Relaxed structures from a DFT study of Si on In's site next to interstitial O in In2O3 (Ia-3)

They can include metastable forms and reference structures, such as a clean host or a free molecule. Learned potentials proposed many of the starting structures, and made any amorphous part.

A periodic cell (In63O97Si, charge -1), relaxed in DD-r2SCAN (23.2% exact exchange):
161
Lattice="-10.079 0 10.079 -10.079 0 -10.079 0 -10.079 -10.079" pbc="T T T"
O -8.892 -8.999 -16.711
O -11.659 -8.901 -16.256
In -10.108 -7.586 -15.474
In -7.568 -9.758 -15.12
O -13.604 -8.894 -14.042
O -8.988 -8.566 -13.969
O -11.251 -6.62 -13.988
O -6.235 -9.017 -13.59
In -4.699 -10.072 -12.588
In -12.63 -7.571 -12.62
In -7.579 -7.558 -12.585
In -10.434 -5.091 -12.618
O -9.035 -6.324 -11.784
O -11.29 -8.974 -11.668
O -5.92 -6.833 -11.535
O -3.86 -8.583 -11.255
O -14.054 -8.536 -11.28
O -7.013 -4.306 -11.283
O -11.176 -3.497 -11.275
O -8.53 -8.953 -11.187
O -11.724 -6.231 -11.211
In -10.081 -7.538 -10.44
In -12.594 -9.723 -10.089
In -2.504 -9.747 -10.074
In -12.598 -4.701 -10.081
In -5.104 -7.572 -9.832
In -10.074 -2.552 -9.751
In -15.119 -7.539 -9.733
Si -7.152 -4.732 -9.717
O -8.532 -4.07 -9.11
O -6.595 -8.886 -8.975
O -16.706 -8.794 -8.987
O -13.565 -6.209 -8.956
O -3.655 -6.164 -9.002
O -6.642 -6.109 -8.954
O -6.051 -3.765 -9.042
O -11.606 -1.186 -8.974
O -11.25 -8.55 -8.922
O -1.119 -8.512 -8.886
O -14.001 -3.477 -8.882
O -9.29 -6.763 -8.704
O -13.93 -8.934 -8.521
O -3.874 -8.94 -8.537
O -16.311 -6.104 -8.509
O -11.245 -3.915 -8.52
O -8.843 -1.229 -8.517
In -7.681 -7.575 -7.663
In -4.701 -4.862 -7.658
In -5.385 -10.053 -7.552
In -10.409 -10.04 -7.592
In -17.645 -7.54 -7.558
In -12.582 -7.539 -7.562
In -2.578 -7.538 -7.577
In -9.762 -5.089 -7.56
In -12.601 -2.517 -7.556
In -7.398 -2.546 -7.583
In -10.403 -0.024 -7.573
In -15.405 -9.99 -7.482
In -14.777 -5.033 -7.541
O -8.9 -9 -6.574
O -1.225 -6.157 -6.638
O -16.307 -3.921 -6.569
O -13.932 -1.098 -6.598
O -11.301 -6.121 -6.542
O -6.19 -3.992 -6.467
O -6.195 -8.476 -6.268
O -4.006 -6.534 -6.294
O -8.928 -3.488 -6.309
O -16.247 -8.5 -6.218
O -14.03 -6.604 -6.226
O -3.457 -3.807 -6.152
O -11.181 -1.566 -6.238
O -11.628 -8.865 -6.142
O -18.637 -6.24 -6.148
O -8.51 -6.246 -6.131
O -13.567 -3.838 -6.134
O -6.55 -1.208 -6.115
In -10.075 -7.553 -5.369
In -15.134 -2.523 -5.358
In -5.002 -2.509 -5.329
In -2.549 -5.381 -5.07
In -7.57 -9.736 -5.041
In -12.615 -5.381 -5.026
In -17.65 -4.708 -5.036
In -7.564 -4.718 -5.025
In -12.6 -0.339 -5.041
In -15.13 -7.557 -4.674
In -5.068 -7.542 -4.74
In -10.064 -2.537 -4.735
O -16.689 -6.244 -4.003
O -13.557 -8.875 -3.925
O -6.611 -6.241 -3.913
O -11.639 -3.85 -3.936
O -1.57 -3.859 -3.942
O -8.53 -1.22 -3.946
O -8.972 -8.525 -3.84
O -11.17 -6.603 -3.819
O -16.232 -3.499 -3.798
O -6.135 -3.477 -3.813
O -14.023 -1.562 -3.849
O -3.909 -1.545 -3.817
O -6.242 -8.999 -3.477
O -13.902 -6.127 -3.486
O -3.881 -6.148 -3.516
O -18.999 -3.944 -3.51
O -8.898 -3.948 -3.507
O -11.277 -1.124 -3.5
In -12.599 -7.558 -2.506
In -7.557 -7.564 -2.511
In -15.493 -5.107 -2.507
In -10.423 -5.043 -2.52
In -5.38 -5.042 -2.515
In -17.673 -2.597 -2.487
In -12.624 -2.536 -2.528
In -7.557 -2.524 -2.523
In -2.511 -2.533 -2.509
In -14.804 -0.026 -2.52
In -9.751 -0.008 -2.527
O -11.232 -8.97 -1.555
O -8.897 -6.148 -1.554
O -3.853 -3.94 -1.551
O -6.22 -1.113 -1.55
O -14.047 -3.899 -1.505
O -16.289 -1.258 -1.513
O -6.148 -6.587 -1.186
O -11.206 -3.488 -1.204
O -19.029 -1.571 -1.163
O -8.976 -1.596 -1.204
O -8.502 -8.906 -1.1
O -11.652 -6.229 -1.072
O -6.596 -3.848 -1.1
O -13.526 -1.161 -1.128
O -3.468 -1.214 -1.084
In -10.074 -7.563 -0.336
In -5.035 -2.522 -0.336
In -15.002 -2.425 -0.184
In -7.553 -5.375 0.004
In -12.582 -4.68 0.004
In -7.556 -0.357 -0.009
In -17.607 -0.319 0.028
In -10.061 -2.528 0.339
O -8.483 -3.841 1.11
O -11.585 -1.175 1.098
O -8.974 -6.59 1.18
O -13.704 -3.335 1.196
O -6.128 -1.547 1.199
O -16.13 -1.295 1.233
O -11.183 -3.944 1.559
O -8.866 -1.098 1.555
In -9.72 -5.051 2.523
In -7.551 -2.51 2.525
In -12.47 -2.475 2.589
O -13.878 -1.066 3.532
O -8.965 -3.48 3.849
O -11.114 -1.505 3.88
O -6.587 -1.177 3.945
In -12.567 -0.31 5.069
In -10.066 -2.525 5.399
O -8.502 -1.201 6.174
O -11.255 -1.11 6.617
In -9.715 -0.011 7.569

A periodic cell (In63O97Si, charge +2, net moment 1 μB), relaxed in r2SCAN:
161
Lattice="-10.1569 0 10.1569 -10.1569 0 -10.1569 0 -10.1569 -10.1569" pbc="T T T"
In -10.485 -10.131 -17.787
O -8.961 -9.032 -16.794
O -11.744 -8.966 -16.354
In -10.176 -7.624 -15.565
In -7.627 -9.818 -15.227
O -13.679 -8.971 -14.099
O -9.056 -8.587 -14.028
O -11.292 -6.647 -14.021
O -6.293 -9.022 -13.663
In -9.843 -10.147 -12.701
In -4.723 -10.108 -12.738
In -12.713 -7.622 -12.689
In -7.638 -7.619 -12.676
In -10.501 -5.08 -12.705
O -11.373 -9.034 -11.718
O -8.984 -6.186 -11.711
O -3.952 -8.567 -11.364
O -11.275 -3.517 -11.354
O -8.616 -8.946 -11.268
O -14.141 -8.544 -11.311
O -6.2 -6.649 -11.342
O -11.765 -6.301 -11.229
In -10.16 -7.616 -10.489
In -12.711 -9.794 -10.152
In -2.525 -9.803 -10.165
In -12.65 -4.76 -10.155
In -7.615 -5.422 -10.148
In -5.075 -7.619 -9.809
In -10.136 -2.525 -9.832
In -15.232 -7.578 -9.743
O -6.638 -8.966 -9.037
O -16.799 -8.922 -9.02
O -11.296 -8.556 -8.951
O -1.095 -8.566 -8.96
O -3.507 -6.279 -9.034
O -8.595 -3.878 -9.043
O -14.15 -3.234 -9.036
O -11.733 -1.21 -9.039
O -9.041 -6.654 -8.945
O -13.743 -5.983 -8.744
O -3.865 -9.06 -8.588
O -14.032 -8.951 -8.552
O -6.277 -6.204 -8.573
O -15.221 -3.978 -8.646
O -11.362 -3.964 -8.605
O -8.956 -1.106 -8.595
O -16.196 -6.202 -8.29
In -15.576 -10.147 -7.605
In -10.511 -10.147 -7.62
In -17.749 -7.611 -7.562
In -12.684 -7.581 -7.602
In -7.606 -7.638 -7.611
In -2.542 -7.613 -7.614
In -9.797 -5.09 -7.617
In -4.737 -5.078 -7.617
In -7.618 -2.533 -7.617
In -12.565 -2.556 -7.539
Si -14.938 -5.316 -7.416
O -6.281 -3.963 -6.651
O -14.011 -1.219 -6.667
O -8.95 -9.065 -6.642
O -11.37 -6.194 -6.633
O -1.194 -6.188 -6.647
O -16.179 -4.365 -6.553
O -13.719 -4.108 -6.522
O -14.324 -6.536 -6.351
O -6.175 -8.658 -6.27
O -3.971 -6.653 -6.262
O -9.053 -3.519 -6.286
O -11.235 -1.545 -6.258
O -11.737 -8.94 -6.193
O -16.346 -8.608 -6.247
O -18.763 -6.284 -6.173
O -8.583 -6.293 -6.187
O -3.508 -3.878 -6.199
O -6.65 -1.199 -6.191
In -15.196 -2.639 -5.462
In -10.141 -7.631 -5.407
In -5.078 -2.535 -5.43
In -7.595 -9.849 -5.087
In -12.702 -5.417 -5.101
In -2.547 -5.418 -5.076
In -17.77 -4.778 -5.052
In -7.614 -4.742 -5.084
In -12.704 -0.342 -5.067
In -15.28 -7.604 -4.715
In -5.086 -7.624 -4.729
In -10.156 -2.543 -4.732
O -13.668 -8.927 -4.002
O -11.782 -3.857 -4.027
O -1.566 -3.877 -3.964
O -8.618 -1.191 -3.979
O -9.025 -8.594 -3.877
O -11.278 -6.635 -3.892
O -16.823 -6.284 -3.916
O -6.648 -6.276 -3.928
O -16.349 -3.522 -3.912
O -6.196 -3.505 -3.885
O -14.13 -1.604 -3.92
O -3.957 -1.568 -3.883
O -14.038 -6.181 -3.564
O -6.278 -9.036 -3.497
O -3.889 -6.183 -3.488
O -19.118 -3.962 -3.518
O -8.986 -3.972 -3.528
O -11.372 -1.119 -3.507
In -7.663 -2.523 -2.587
In -9.803 -10.15 -2.545
In -12.687 -7.61 -2.547
In -7.615 -7.615 -2.523
In -15.579 -5.083 -2.528
In -10.515 -5.079 -2.55
In -5.423 -5.067 -2.535
In -17.766 -2.539 -2.546
In -12.711 -2.535 -2.542
In -2.522 -2.529 -2.547
In -14.9 -0.002 -2.533
O -6.336 -1.032 -1.66
O -11.343 -9.033 -1.571
O -8.955 -6.178 -1.57
O -14.039 -3.965 -1.573
O -16.434 -1.117 -1.57
O -3.89 -3.953 -1.481
O -6.681 -3.842 -1.171
O -11.28 -3.508 -1.22
O -19.191 -1.558 -1.212
O -9.058 -1.56 -1.209
O -3.513 -1.167 -1.156
O -8.573 -8.947 -1.107
O -6.196 -6.588 -1.09
O -11.719 -6.273 -1.117
O -16.807 -3.88 -1.123
O -13.676 -1.177 -1.126
In -5.177 -2.415 -0.544
In -10.133 -7.604 -0.338
In -15.238 -2.538 -0.34
In -7.62 -5.374 -0.019
In -12.695 -4.738 0
In -17.761 -0.326 0.004
In -7.65 -0.309 -0.014
In -10.178 -2.522 0.325
O -8.557 -3.87 1.118
O -6.209 -1.552 1.125
O -11.744 -1.179 1.114
O -8.935 -6.625 1.198
O -14.11 -3.509 1.192
O -16.343 -1.547 1.199
O -11.323 -3.956 1.561
O -8.978 -1.106 1.552
In -9.795 -5.08 2.548
In -12.693 -2.542 2.536
In -7.621 -2.515 2.477
In -5.393 -0.038 2.514
O -14.027 -1.104 3.498
O -8.927 -3.51 3.869
O -11.252 -1.579 3.872
O -6.605 -1.313 3.917
In -12.688 -0.346 5.073
In -10.131 -2.541 5.406
O -8.565 -1.204 6.177
O -11.339 -1.113 6.636

A periodic cell (In63O97Si, charge +1), relaxed in r2SCAN:
161
Lattice="-10.1569 0 10.1569 -10.1569 0 -10.1569 0 -10.1569 -10.1569" pbc="T T T"
O -8.956 -9.049 -16.808
O -11.73 -8.967 -16.357
In -10.159 -7.622 -15.582
In -7.615 -9.821 -15.238
O -13.67 -8.954 -14.127
O -9.033 -8.588 -14.046
O -11.273 -6.635 -14.045
O -6.247 -9.049 -13.681
In -9.814 -10.153 -12.689
In -12.703 -7.611 -12.703
In -7.592 -7.615 -12.721
In -10.507 -5.051 -12.72
O -8.932 -6.157 -11.765
O -11.347 -9.033 -11.713
O -14.12 -8.584 -11.351
O -3.964 -8.595 -11.375
O -6.188 -6.652 -11.354
O -11.283 -3.489 -11.372
O -8.556 -8.939 -11.314
O -11.725 -6.25 -11.303
In -10.106 -7.57 -10.611
In -12.738 -9.851 -10.18
In -2.541 -9.819 -10.158
In -7.607 -5.422 -10.153
In -12.71 -4.728 -10.17
In -15.243 -7.607 -9.815
In -5.078 -7.622 -9.819
In -10.161 -2.546 -9.81
O -11.426 -8.365 -9.07
O -16.807 -8.954 -9.042
O -6.68 -8.966 -9.021
O -1.123 -8.593 -8.963
O -9.054 -6.666 -8.98
O -13.664 -6.272 -9.03
O -3.509 -6.286 -9.046
O -8.593 -3.897 -9.032
O -14.139 -3.487 -8.964
O -11.727 -1.202 -9.039
O -10.316 -9.289 -8.783
O -14.044 -9.035 -8.572
O -3.907 -9.049 -8.596
O -16.441 -6.182 -8.587
O -6.284 -6.212 -8.583
O -11.366 -3.978 -8.593
O -8.955 -1.133 -8.574
In -17.777 -7.614 -7.617
In -7.641 -7.64 -7.638
In -2.546 -7.626 -7.621
In -14.903 -5.062 -7.627
In -9.833 -5.104 -7.629
In -4.738 -5.083 -7.626
In -7.613 -2.556 -7.613
In -12.695 -2.539 -7.619
In -10.499 -0.007 -7.617
In -12.763 -7.62 -7.549
O -1.204 -6.208 -6.652
O -14.039 -1.118 -6.659
O -9.017 -9.289 -6.551
O -11.366 -6.231 -6.624
O -16.442 -3.964 -6.637
O -6.27 -3.975 -6.634
O -11.525 -9.084 -6.434
O -16.349 -8.591 -6.279
O -6.249 -8.588 -6.267
O -14.135 -6.638 -6.258
O -3.973 -6.641 -6.282
O -9.043 -3.553 -6.268
O -11.266 -1.581 -6.271
O -18.745 -6.28 -6.192
O -8.601 -6.349 -6.21
O -13.661 -3.89 -6.202
O -3.478 -3.845 -6.216
O -6.625 -1.208 -6.188
In -10.155 -7.631 -5.402
In -15.226 -2.554 -5.414
In -5.063 -2.545 -5.41
In -12.698 -5.413 -5.059
In -2.535 -5.412 -5.095
In -17.773 -4.746 -5.066
In -7.622 -4.745 -5.075
In -12.694 -0.348 -5.078
In -7.569 -9.844 -5.008
In -15.237 -7.621 -4.732
In -5.085 -7.603 -4.74
In -10.151 -2.545 -4.728
O -13.602 -8.935 -4.034
O -16.792 -6.279 -3.966
O -6.659 -6.27 -3.964
O -11.719 -3.886 -3.954
O -1.555 -3.84 -4.013
O -9.028 -8.584 -3.878
O -11.269 -6.66 -3.879
O -16.347 -3.516 -3.87
O -6.195 -3.498 -3.871
O -14.109 -1.573 -3.893
O -3.936 -1.543 -3.902
O -8.582 -1.198 -3.931
O -6.263 -9.016 -3.486
O -14.034 -6.201 -3.503
O -3.882 -6.178 -3.52
O -19.11 -3.951 -3.504
O -8.954 -3.955 -3.493
O -11.346 -1.118 -3.5
In -2.54 -2.529 -2.561
In -4.722 -0.007 -2.554
In -9.809 -10.155 -2.531
In -12.691 -7.616 -2.534
In -7.619 -7.6 -2.52
In -15.569 -5.079 -2.534
In -10.498 -5.07 -2.52
In -5.425 -5.067 -2.536
In -17.772 -2.552 -2.515
In -12.691 -2.544 -2.534
In -7.621 -2.53 -2.51
In -14.896 -0.003 -2.549
O -11.357 -9.055 -1.576
O -8.96 -6.185 -1.556
O -14.031 -3.967 -1.572
O -3.888 -3.945 -1.576
O -16.448 -1.11 -1.567
O -6.282 -1.093 -1.554
O -6.196 -6.626 -1.192
O -11.266 -3.505 -1.181
O -19.211 -1.568 -1.187
O -13.705 -1.203 -1.16
O -8.591 -8.954 -1.109
O -11.725 -6.279 -1.112
O -16.799 -3.885 -1.105
O -6.656 -3.867 -1.102
O -9.046 -1.533 -1.092
O -3.507 -1.197 -1.126
In -15.242 -2.54 -0.351
In -10.158 -7.616 -0.337
In -5.1 -2.517 -0.337
In -7.634 -5.389 0.017
In -12.698 -4.735 0.002
In -17.779 -0.343 0.009
In -7.66 -0.313 0.024
In -10.226 -2.484 0.409
O -11.861 -1.256 1.033
O -8.619 -3.824 1.133
O -9.047 -6.629 1.201
O -14.153 -3.528 1.187
O -16.344 -1.569 1.208
O -6.294 -1.56 1.207
O -11.38 -3.958 1.608
O -9.138 -1.066 1.887
In -9.827 -5.079 2.545
In -12.727 -2.501 2.476
In -15.582 0 2.542
In -7.651 -2.537 2.592
In -5.438 -0.01 2.553
Si -10.215 -0.052 2.841
O -13.978 -1.097 3.521
O -10.973 -1.32 3.72
O -9.059 -3.534 3.909
O -6.631 -1.209 3.994
In -12.646 -0.303 5.022
In -10.114 -2.512 5.414
O -8.568 -1.201 6.234
O -11.341 -1.099 6.559

A periodic cell (In63O97Si, charge -1), relaxed in r2SCAN:
161
Lattice="-10.1569 0 10.1569 -10.1569 0 -10.1569 0 -10.1569 -10.1569" pbc="T T T"
O -8.962 -9.066 -16.84
O -11.752 -8.971 -16.384
In -10.188 -7.645 -15.595
In -7.627 -9.832 -15.235
O -13.708 -8.964 -14.149
O -9.057 -8.629 -14.076
O -11.338 -6.673 -14.095
O -6.284 -9.085 -13.693
In -4.735 -10.149 -12.685
In -12.729 -7.63 -12.717
In -7.639 -7.615 -12.681
In -10.513 -5.132 -12.715
O -9.1 -6.367 -11.863
O -11.377 -9.043 -11.759
O -5.962 -6.892 -11.63
O -14.162 -8.601 -11.365
O -7.073 -4.347 -11.373
O -11.263 -3.524 -11.361
O -8.596 -9.021 -11.274
O -3.887 -8.648 -11.34
O -11.814 -6.279 -11.299
In -10.161 -7.596 -10.52
In -12.693 -9.8 -10.167
In -2.523 -9.822 -10.152
In -12.695 -4.737 -10.159
In -5.144 -7.63 -9.909
In -15.237 -7.597 -9.807
Si -7.205 -4.77 -9.795
In -10.151 -2.572 -9.826
O -8.592 -4.102 -9.177
O -16.836 -8.865 -9.053
O -3.681 -6.212 -9.073
O -6.089 -3.802 -9.119
O -6.647 -8.955 -9.043
O -11.34 -8.615 -8.993
O -1.129 -8.576 -8.956
O -13.668 -6.256 -9.024
O -6.698 -6.16 -9.032
O -14.106 -3.503 -8.952
O -11.697 -1.194 -9.042
O -9.367 -6.817 -8.768
O -14.04 -9.003 -8.585
O -3.907 -9.006 -8.604
O -16.435 -6.153 -8.574
O -11.328 -3.943 -8.584
O -8.914 -1.238 -8.582
In -10.49 -10.117 -7.652
In -7.742 -7.632 -7.725
In -4.737 -4.9 -7.719
In -5.427 -10.129 -7.61
In -17.782 -7.598 -7.616
In -12.681 -7.597 -7.62
In -2.599 -7.595 -7.637
In -14.89 -5.072 -7.599
In -9.836 -5.128 -7.617
In -7.457 -2.567 -7.643
In -12.698 -2.536 -7.615
In -10.485 -0.023 -7.631
In -15.528 -10.067 -7.539
O -1.232 -6.206 -6.689
O -8.97 -9.068 -6.627
O -11.387 -6.17 -6.593
O -16.431 -3.949 -6.621
O -14.041 -1.108 -6.65
O -6.238 -4.019 -6.52
O -8.996 -3.513 -6.355
O -16.377 -8.563 -6.263
O -6.247 -8.538 -6.317
O -14.138 -6.656 -6.272
O -4.037 -6.584 -6.342
O -11.269 -1.578 -6.284
O -11.719 -8.935 -6.192
O -18.779 -6.287 -6.196
O -8.574 -6.292 -6.181
O -13.67 -3.869 -6.183
O -3.482 -3.837 -6.201
O -6.603 -1.214 -6.164
In -10.153 -7.611 -5.413
In -15.251 -2.542 -5.4
In -5.041 -2.527 -5.372
In -7.629 -9.811 -5.081
In -12.713 -5.425 -5.064
In -2.569 -5.423 -5.109
In -7.623 -4.753 -5.063
In -17.786 -4.742 -5.074
In -12.698 -0.342 -5.08
In -5.108 -7.6 -4.776
In -10.143 -2.557 -4.77
In -15.248 -7.615 -4.708
O -13.662 -8.945 -3.954
O -16.821 -6.29 -4.03
O -11.731 -3.882 -3.965
O -1.582 -3.892 -3.97
O -8.596 -1.227 -3.974
O -9.039 -8.59 -3.872
O -11.258 -6.655 -3.85
O -6.663 -6.287 -3.942
O -14.13 -1.575 -3.88
O -16.358 -3.526 -3.826
O -6.185 -3.502 -3.845
O -3.938 -1.558 -3.848
O -6.289 -9.066 -3.505
O -14.011 -6.176 -3.512
O -3.912 -6.198 -3.542
O -19.146 -3.974 -3.534
O -8.968 -3.976 -3.532
O -11.363 -1.136 -3.525
In -12.696 -7.617 -2.526
In -7.616 -7.622 -2.532
In -15.613 -5.147 -2.525
In -10.505 -5.082 -2.54
In -5.422 -5.08 -2.535
In -17.809 -2.618 -2.505
In -12.722 -2.558 -2.548
In -2.53 -2.553 -2.529
In -7.616 -2.543 -2.542
In -14.919 -0.026 -2.54
In -9.827 -0.008 -2.545
O -11.317 -9.038 -1.569
O -8.966 -6.197 -1.567
O -3.884 -3.969 -1.565
O -6.266 -1.123 -1.564
O -14.156 -3.929 -1.518
O -16.415 -1.267 -1.526
O -6.197 -6.64 -1.194
O -11.292 -3.513 -1.212
O -19.174 -1.584 -1.171
O -9.044 -1.608 -1.212
O -8.566 -8.976 -1.111
O -11.743 -6.277 -1.083
O -6.648 -3.879 -1.111
O -13.631 -1.169 -1.139
O -3.494 -1.222 -1.095
In -10.152 -7.621 -0.34
In -5.074 -2.542 -0.339
In -15.117 -2.444 -0.187
In -7.611 -5.417 0.003
In -12.678 -4.716 0.004
In -7.614 -0.36 -0.009
In -17.743 -0.322 0.028
In -10.137 -2.548 0.342
O -8.546 -3.872 1.121
O -11.674 -1.184 1.108
O -9.041 -6.642 1.187
O -13.807 -3.358 1.204
O -6.176 -1.56 1.207
O -16.258 -1.31 1.243
O -11.268 -3.975 1.572
O -8.935 -1.108 1.568
In -9.794 -5.09 2.544
In -7.608 -2.529 2.545
In -12.565 -2.495 2.609
O -13.988 -1.077 3.556
O -9.031 -3.505 3.881
O -11.2 -1.516 3.912
O -6.639 -1.184 3.975
In -12.666 -0.314 5.107
In -10.143 -2.545 5.442
O -8.566 -1.21 6.223
O -11.341 -1.12 6.669
In -9.789 -0.011 7.626
